Relaxed surfaces of AgZr3 (Pm-3m)

Miller indices refer to the conventional cell with roughly a = 4.4 Å. A slab's termination, or an adsorbate's site, needn't be the most stable one. Unless it was free, the lattice is the bulk crystal's, which may come from another functional.

A (100) slab (4 Ag and 12 Zr atoms), relaxed in r2SCAN+rVV10 with the first 8 atoms held:
16
Lattice="4.3807 0 0 0 4.3807 0 0 0 30.3326" pbc="T T F"
Ag 0 0 11.881
Zr 2.19 2.19 11.881
Zr 2.19 0 14.071
Zr 0 2.19 14.071
Ag 0 0 16.261
Zr 2.19 2.19 16.261
Zr 2.19 0 18.452
Zr 0 2.19 18.452
Zr 2.19 2.19 7.518
Ag 0 0 7.63
Zr 2.19 0 9.667
Zr 0 2.19 9.667
Ag 0 0 20.654
Zr 2.19 2.19 20.668
Zr 2.19 0 22.817
Zr 0 2.19 22.817

A (111) slab (6 Ag and 18 Zr atoms), relaxed in r2SCAN+rVV10:
24
Lattice="6.1953 0 0 3.0977 5.3653 0 0 0 27.6461" pbc="T T F"
Zr 4.677 2.7 7.544
Zr 7.714 2.7 7.544
Zr 6.195 5.33 7.544
Ag 0 0 7.59
Zr 1.555 0.898 10.012
Zr 4.64 0.898 10.012
Zr 3.098 3.569 10.012
Ag 6.195 3.577 10.036
Ag 3.098 1.788 12.543
Zr 6.195 1.788 12.569
Zr 4.646 4.471 12.569
Zr 7.745 4.471 12.569
Ag 0 0 15.103
Zr 3.098 0.001 15.077
Zr 1.549 2.682 15.077
Zr 4.646 2.682 15.077
Zr 1.542 0.891 17.634
Zr 4.653 0.891 17.634
Zr 3.098 3.584 17.634
Ag 6.195 3.577 17.61
Ag 3.098 1.788 20.056
Zr 6.195 1.823 20.102
Zr 4.677 4.454 20.102
Zr 7.714 4.454 20.102

A (110) slab (10 Ag and 30 Zr atoms), relaxed in r2SCAN+rVV10:
40
Lattice="6.1953 0 0 0 8.7615 0 0 0 30.4883" pbc="T T F"
Ag 0 0 7.733
Zr 3.098 0 7.953
Zr 1.586 2.364 9.025
Zr 4.61 2.364 9.025
Zr 1.586 6.397 9.025
Zr 4.61 6.397 9.025
Zr 0 0 10.47
Zr 0 4.381 10.624
Ag 3.098 4.381 10.617
Ag 3.098 0 10.676
Zr 1.565 2.128 12.132
Zr 4.63 2.128 12.132
Zr 1.565 6.634 12.132
Zr 4.63 6.634 12.132
Ag 0 4.381 13.631
Ag 0 0 13.677
Zr 3.098 4.381 13.698
Zr 3.098 0 13.82
Zr 1.549 2.19 15.244
Zr 4.646 2.19 15.244
Zr 1.549 6.571 15.244
Zr 4.646 6.571 15.244
Zr 0 4.381 16.669
Zr 0 0 16.79
Ag 3.098 4.381 16.811
Ag 3.098 0 16.858
Zr 1.533 2.253 18.356
Zr 4.663 2.253 18.356
Zr 1.533 6.508 18.356
Zr 4.663 6.508 18.356
Ag 0 4.381 19.812
Ag 0 0 19.872
Zr 3.098 0 19.864
Zr 3.098 4.381 20.019
Zr 1.512 2.016 21.463
Zr 4.683 2.016 21.463
Zr 1.512 6.745 21.463
Zr 4.683 6.745 21.463
Zr 0 4.381 22.535
Ag 3.098 4.381 22.755

A (211) slab (7 Ag and 21 Zr atoms), relaxed in r2SCAN+rVV10 with the first 12 atoms held:
28
Lattice="6.1953 0 0 0 7.5877 0 0 0 26.6248" pbc="T T F"
Zr 1.549 2.529 11.077
Zr 4.646 2.529 11.077
Ag 0 5.058 11.971
Zr 3.098 5.058 11.971
Zr 1.549 0 12.865
Zr 4.646 0 12.865
Zr 0 2.529 13.76
Ag 3.098 2.529 13.76
Zr 1.549 5.058 14.654
Zr 4.646 5.058 14.654
Ag 0 0 15.548
Zr 3.098 0 15.548
Zr 1.618 7.559 7.736
Zr 4.577 7.559 7.736
Zr 3.098 2.465 8.271
Ag 0 2.445 8.486
Zr 1.567 4.987 9.286
Zr 4.629 4.987 9.286
Zr 0 7.514 10.22
Ag 3.098 7.573 10.261
Zr 1.54 2.54 16.381
Zr 4.655 2.54 16.381
Zr 0 5.084 17.39
Ag 3.098 5.071 17.353
Zr 1.551 7.506 18.179
Zr 4.644 7.506 18.179
Zr 3.098 2.538 18.817
Ag 0 2.354 18.901

A (311) slab (8 Ag and 24 Zr atoms), relaxed in r2SCAN+rVV10:
32
Lattice="6.1953 0 0 3.0977 10.2738 0 0 0 24.2459" pbc="T T F"
Zr 3.098 7.233 7.691
Ag 6.195 7.588 7.671
Zr 1.509 2.347 7.815
Zr 4.686 2.347 7.815
Zr 6.195 4.818 8.551
Zr 4.59 9.804 8.707
Zr 7.8 9.804 8.707
Ag 3.098 4.624 8.76
Ag 6.195 1.822 10.242
Zr 4.645 7.036 10.208
Zr 7.746 7.036 10.208
Zr 3.098 1.672 10.347
Zr 1.499 4.156 11.264
Zr 4.696 4.156 11.264
Zr 3.098 9.451 11.392
Ag 6.195 9.325 11.484
Ag 3.098 6.552 12.762
Zr 6.195 6.426 12.854
Zr 1.499 1.448 12.982
Zr 4.696 1.448 12.982
Zr 3.098 3.932 13.899
Ag 6.195 3.782 14.004
Zr 4.648 8.841 14.038
Zr 7.742 8.841 14.038
Ag 3.098 0.98 15.486
Zr 4.703 6.074 15.539
Zr 7.688 6.074 15.539
Zr 6.195 0.786 15.695
Zr 1.509 3.256 16.43
Zr 4.686 3.256 16.43
Ag 3.098 8.29 16.575
Zr 6.195 8.644 16.555

A (221) slab (16 Ag and 48 Zr atoms), relaxed in r2SCAN+rVV10:
64
Lattice="6.1953 0 0 0 18.5859 0 0 0 26.682" pbc="T T F"
Zr 1.488 1.731 7.786
Zr 4.707 1.731 7.786
Zr 0 17.545 8.118
Ag 3.098 17.681 8.318
Ag 0 8.173 8.375
Zr 3.098 8.152 8.597
Zr 1.625 5.51 8.848
Zr 4.57 5.51 8.848
Zr 1.564 15.113 9.072
Zr 4.632 15.113 9.072
Zr 3.098 12.308 9.47
Ag 3.098 3.124 9.748
Ag 0 12.449 9.715
Zr 0 3.219 9.964
Zr 1.475 0.432 10.419
Zr 4.721 0.432 10.419
Zr 1.527 9.909 10.457
Zr 4.669 9.909 10.457
Zr 0 7.151 10.936
Ag 3.098 7.201 11.17
Ag 0 16.505 11.2
Zr 3.098 16.566 11.313
Zr 1.605 13.851 11.779
Zr 4.59 13.851 11.779
Zr 1.604 4.761 11.97
Zr 4.591 4.761 11.97
Zr 3.098 1.999 12.452
Ag 0 2.055 12.643
Ag 3.098 11.359 12.595
Zr 0 11.412 12.721
Zr 1.52 8.702 13.228
Zr 4.675 8.702 13.228
Zr 1.52 18.144 13.454
Zr 4.675 18.144 13.454
Ag 0 6.206 14.039
Zr 0 15.435 13.961
Ag 3.098 15.487 14.087
Zr 3.098 6.261 14.23
Zr 1.604 3.499 14.712
Zr 4.591 3.499 14.712
Zr 1.605 12.996 14.903
Zr 4.59 12.996 14.903
Zr 3.098 10.281 15.369
Ag 3.098 1.06 15.512
Ag 0 10.341 15.482
Zr 0 1.11 15.746
Zr 1.527 16.938 16.225
Zr 4.669 16.938 16.225
Zr 1.475 7.828 16.263
Zr 4.721 7.828 16.263
Zr 0 5.042 16.718
Ag 3.098 5.136 16.934
Ag 0 14.397 16.967
Zr 3.098 14.538 17.212
Zr 1.564 11.733 17.61
Zr 4.632 11.733 17.61
Zr 1.625 2.751 17.834
Zr 4.57 2.751 17.834
Zr 3.098 0.109 18.085
Ag 0 0.087 18.307
Ag 3.098 9.165 18.364
Zr 0 9.301 18.564
Zr 1.488 6.529 18.896
Zr 4.707 6.529 18.896

A (331) slab (11 Ag and 33 Zr atoms), relaxed in r2SCAN+rVV10:
44
Lattice="6.1953 0 0 3.0977 13.5024 0 0 0 25.0501" pbc="T T F"
Ag 6.195 8.362 7.639
Zr 1.513 2.046 7.753
Zr 4.683 2.046 7.753
Zr 3.098 8.338 7.818
Zr 3.098 12.833 8.41
Zr 1.61 5.854 8.473
Zr 4.585 5.854 8.473
Ag 6.195 12.96 8.482
Zr 4.609 10.335 9.418
Zr 7.782 10.335 9.418
Ag 3.098 3.597 9.643
Zr 6.195 3.702 9.71
Zr 6.195 7.825 10.379
Zr 1.518 1.038 10.522
Zr 4.678 1.038 10.522
Ag 3.098 7.816 10.581
Zr 6.195 11.993 11.334
Ag 3.098 12.004 11.469
Zr 1.574 5.469 11.62
Zr 4.621 5.469 11.62
Zr 3.098 2.843 12.525
Ag 6.195 2.843 12.525
Zr 4.646 9.594 12.525
Zr 7.744 9.594 12.525
Zr 1.574 0.217 13.43
Zr 4.621 0.217 13.43
Ag 6.195 7.184 13.581
Zr 3.098 7.195 13.716
Zr 1.518 4.647 14.528
Zr 4.678 4.647 14.528
Ag 6.195 11.372 14.469
Zr 3.098 11.363 14.671
Zr 6.195 1.983 15.34
Ag 3.098 2.088 15.407
Zr 4.684 8.853 15.632
Zr 7.706 8.853 15.632
Ag 3.098 6.228 16.568
Zr 6.195 6.354 16.64
Zr 4.708 13.334 16.577
Zr 7.683 13.334 16.577
Zr 6.195 10.849 17.232
Zr 1.513 3.639 17.297
Zr 4.683 3.639 17.297
Ag 3.098 10.826 17.412

A (310) slab (16 Ag and 48 Zr atoms), relaxed in r2SCAN+rVV10:
64
Lattice="8.7615 0 0 0 13.8531 0 0 0 26.0825" pbc="T T F"
Ag 0 13.656 7.702
Zr 0 6.215 7.907
Zr 2.535 4.672 8.239
Zr 6.227 4.672 8.239
Zr 2.16 11.578 8.409
Zr 6.601 11.578 8.409
Zr 0 2.911 8.648
Ag 0 9.543 8.892
Zr 4.381 2.529 9.031
Ag 4.381 9.77 9.097
Zr 2.317 7.6 9.376
Zr 6.444 7.6 9.376
Zr 2.004 0.71 9.584
Zr 6.758 0.71 9.584
Zr 4.381 12.68 10.122
Ag 4.381 5.571 10.245
Ag 0 5.415 10.404
Zr 0 12.301 10.39
Zr 2.12 3.423 10.968
Zr 6.642 3.423 10.968
Zr 2.251 10.258 11.044
Zr 6.511 10.258 11.044
Zr 0 8.248 11.427
Ag 0 1.364 11.648
Ag 4.381 1.431 11.706
Zr 4.381 8.144 11.75
Zr 2.065 6.251 12.281
Zr 6.696 6.251 12.281
Zr 2.302 13.147 12.3
Zr 6.459 13.147 12.3
Zr 4.381 4.305 12.903
Ag 4.381 11.099 13.024
Ag 0 11.066 13.058
Zr 0 4.006 13.18
Zr 2.315 2.061 13.801
Zr 6.446 2.061 13.801
Zr 2.078 9.018 13.783
Zr 6.683 9.018 13.783
Zr 0 0.168 14.332
Ag 0 6.881 14.376
Ag 4.381 6.947 14.435
Zr 4.381 0.064 14.655
Zr 2.13 11.907 15.039
Zr 6.631 11.907 15.039
Zr 2.261 4.888 15.115
Zr 6.501 4.888 15.115
Ag 4.381 2.896 15.678
Zr 4.381 9.864 15.692
Ag 0 2.741 15.837
Zr 0 9.485 15.96
Zr 2.377 7.602 16.499
Zr 6.385 7.602 16.499
Zr 2.064 0.712 16.706
Zr 6.698 0.712 16.706
Ag 0 12.395 16.986
Zr 0 5.783 17.051
Ag 4.381 12.622 17.19
Zr 4.381 5.401 17.434
Zr 2.22 10.587 17.673
Zr 6.541 10.587 17.673
Zr 1.846 3.64 17.843
Zr 6.916 3.64 17.843
Zr 4.381 2.097 18.175
Ag 4.381 8.509 18.38
